Relaxed structures: Fm-3m RbF(100) on P21/c Ca3WO6(001)

2 cells of RbF(100) on 1 of Ca3WO6(001), with [010] along [100]; the film is strained by +4.0% and −1.2% in the plane and −0.2% along its normal. The learned potential PET-MAD placed the film on the substrate, for up to three pairs of terminations. DFT then relaxed up to 6 Å on each side of the interface, with the rest of the substrate held and the rest of the film rigid, and the same atoms of each slab alone.

The interface (15 Ca, 14 F, 30 O, 14 Rb and 5 W atoms), relaxed in r2SCAN+rVV10:
78
Lattice="5.5181 0 0 0 5.8114 0 0 0 50.4" pbc="T T F"
O 0.672 5.48 6.615
O 2.389 2.595 6.936
Ca 2.68 0.311 6.955
Ca 0.253 3.37 6.98
O 3.769 4.553 8.231
O 4.558 1.985 8.414
Ca 0.073 0.022 8.742
W 2.929 2.909 8.737
O 1.299 3.881 9.119
O 2.031 1.234 9.219
O 3.476 3.202 10.565
Ca 0.183 2.562 10.691
Ca 2.757 5.456 10.789
O 4.964 0.319 10.949
O 0.994 4.208 12.167
O 1.647 1.016 12.329
W 0.073 0 12.733
Ca 2.833 2.906 12.733
O 4.019 4.796 13.137
O 4.671 1.604 13.3
O 0.702 5.5 14.528
Ca 2.913 0.348 14.677
Ca 5.487 3.253 14.773
O 2.18 2.595 14.922
O 3.729 4.51 16.15
O 4.381 1.89 16.312
Ca 0.049 0 16.717
W 2.808 2.906 16.717
O 1.235 3.922 17.121
O 1.887 1.302 17.283
O 3.436 3.217 18.512
Ca 0.129 2.558 18.66
Ca 2.703 5.464 18.757
O 4.915 0.311 18.905
O 0.945 4.208 20.134
O 1.591 1.008 20.288
Ca 2.805 2.879 20.633
W 0.029 5.808 20.717
O 3.978 4.768 21.139
O 4.612 1.591 21.275
O 0.642 5.519 22.516
Ca 2.879 0.271 22.719
O 2.143 2.641 22.764
Ca 5.388 3.265 22.774
O 3.78 4.42 24.226
O 4.279 1.845 24.287
W 2.653 2.865 24.506
Ca 0.008 0.023 24.795
O 1.233 3.945 24.938
O 1.833 1.289 25.019
F 3.039 2.949 26.701
Rb 0.135 2.732 27.027
Rb 2.761 5.639 27.021
F 5.457 5.729 27.102
F 0.123 2.802 29.845
Rb 2.881 2.804 29.78
Rb 0.073 5.696 29.839
F 2.829 5.716 29.843
Rb 0.103 2.8 32.605
F 2.862 2.8 32.605
F 0.103 5.706 32.605
Rb 2.862 5.706 32.605
F 0.103 2.8 35.392
Rb 2.862 2.8 35.392
Rb 0.103 5.706 35.392
F 2.862 5.706 35.392
Rb 0.103 2.8 38.179
F 2.862 2.8 38.179
F 0.103 5.706 38.179
Rb 2.862 5.706 38.179
F 0.103 2.8 40.994
Rb 2.871 2.809 40.964
Rb 0.112 5.715 40.964
F 2.862 5.706 40.994
F 2.86 2.798 43.706
F 0.101 5.703 43.706
Rb 0.102 2.801 43.757
Rb 2.861 5.707 43.757

The strained slab of Fm-3m RbF(100) alone (14 F and 14 Rb atoms), relaxed in r2SCAN+rVV10:
28
Lattice="5.5181 0 0 0 5.8114 0 0 0 30.24" pbc="T T F"
Rb 0.105 2.798 6.753
F 2.864 2.797 6.806
F 0.105 5.703 6.806
Rb 2.865 5.704 6.753
F 0.105 2.798 9.522
F 2.864 5.704 9.522
Rb 2.866 2.798 9.552
Rb 0.107 5.704 9.552
Rb 0.107 2.797 12.334
F 2.866 2.797 12.334
F 0.107 5.702 12.334
Rb 2.866 5.702 12.334
F 0.107 2.797 15.122
Rb 2.866 2.797 15.122
Rb 0.107 5.702 15.122
F 2.866 5.702 15.122
Rb 0.107 2.797 17.909
F 2.866 2.797 17.909
F 0.107 5.702 17.909
Rb 2.866 5.702 17.909
F 0.108 2.797 20.724
Rb 2.876 2.806 20.694
Rb 0.117 5.712 20.694
F 2.867 5.703 20.724
F 2.865 2.795 23.435
F 0.106 5.7 23.435
Rb 0.106 2.798 23.487
Rb 2.865 5.703 23.487

The interface (15 Ca, 14 F, 30 O, 14 Rb and 5 W atoms), relaxed in r2SCAN+rVV10:
78
Lattice="5.5181 0 0 0 5.8114 0 0 0 51.2" pbc="T T F"
O 0.948 4.418 6.704
O 1.636 1.131 7.234
Ca 2.792 3.073 7.273
W 0.288 5.799 7.672
O 4.601 1.487 7.867
O 4.194 4.713 7.979
Ca 3.065 0.414 9.333
O 0.895 5.412 9.343
Ca 5.452 3.156 9.393
O 2.243 2.666 9.578
O 3.798 4.499 10.872
O 4.402 1.844 10.953
W 2.839 2.919 11.388
Ca 0.091 5.791 11.462
O 1.284 3.922 11.809
O 1.936 1.302 11.971
O 3.485 3.217 13.2
Ca 0.178 2.558 13.348
Ca 2.752 5.464 13.445
O 4.964 0.311 13.594
O 0.994 4.208 14.822
O 1.647 1.016 14.984
W 0.073 0 15.388
Ca 2.833 2.906 15.388
O 4.019 4.796 15.793
O 4.671 1.604 15.955
O 0.702 5.5 17.183
Ca 2.913 0.348 17.332
Ca 5.487 3.253 17.428
O 2.18 2.595 17.577
O 3.729 4.51 18.805
O 4.381 1.89 18.968
Ca 0.049 0 19.372
W 2.808 2.906 19.372
O 1.235 3.922 19.776
O 1.887 1.302 19.938
O 3.445 3.224 21.157
Ca 0.131 2.553 21.3
Ca 2.696 5.456 21.406
O 4.898 0.312 21.559
O 0.902 4.173 22.822
O 1.59 0.988 22.944
Ca 2.807 2.914 23.362
W 5.516 5.81 23.358
O 3.93 4.827 23.761
O 4.633 1.608 23.938
Ca 2.737 0.456 25.173
Ca 0.138 3.249 25.213
O 0.601 5.49 25.152
O 2.166 2.556 25.45
F 2.959 0.242 27.521
F 5.421 3.296 27.561
Rb 0.159 0.45 27.693
Rb 2.729 3.299 27.833
F 0.095 0.307 30.496
Rb 2.853 0.295 30.467
Rb 0.035 3.225 30.473
F 2.793 3.171 30.592
Rb 0.067 0.3 33.28
F 2.826 0.3 33.28
F 0.067 3.206 33.28
Rb 2.826 3.206 33.28
F 0.067 0.3 36.067
Rb 2.826 0.3 36.067
Rb 0.067 3.206 36.067
F 2.826 3.206 36.067
Rb 0.067 0.3 38.855
F 2.826 0.3 38.855
F 0.067 3.206 38.855
Rb 2.826 3.206 38.855
Rb 2.835 0.309 41.64
Rb 0.076 3.215 41.64
F 0.067 0.301 41.67
F 2.826 3.206 41.67
Rb 0.066 0.301 44.432
F 2.824 0.298 44.381
F 0.065 3.204 44.381
Rb 2.825 3.207 44.432
